Relaxed structures: MgZr2N3Cl

In MgZr2N3Cl, every N atom was replaced by P or As. Each began in the structure of MgZr2N3Cl, and the atoms and the lattice relaxed within its symmetry.

MgZr2N3Cl (P4/mmm), relaxed in AM05 (SIESTA):
{"group": "P4/mmm", "cell": {"a": 3.169, "c": 9.481}, "sites": [["Cl", "1a", 0, 0, 0], ["Mg", "1d", 0.5, 0.5, 0.5], ["N", "1b", 0, 0, 0.5], ["N", "2h", 0.5, 0.5, 0.2715], ["Zr", "2g", 0, 0, 0.2714]]}

MgZr2As3Cl (P4/mmm), relaxed in r2SCAN (our DFT code):
{"group": "P4/mmm", "cell": {"a": 3.831, "c": 10.582}, "sites": [["As", "1b", 0, 0, 0.5], ["As", "2h", 0.5, 0.5, 0.2338], ["Cl", "1a", 0, 0, 0], ["Mg", "1d", 0.5, 0.5, 0.5], ["Zr", "2g", 0, 0, 0.2453]]}

MgZr2As3Cl (P4/mmm), relaxed in AM05 (SIESTA):
{"group": "P4/mmm", "cell": {"a": 3.806, "c": 10.474}, "sites": [["As", "1b", 0, 0, 0.5], ["As", "2h", 0.5, 0.5, 0.2308], ["Cl", "1a", 0, 0, 0], ["Mg", "1d", 0.5, 0.5, 0.5], ["Zr", "2g", 0, 0, 0.2448]]}
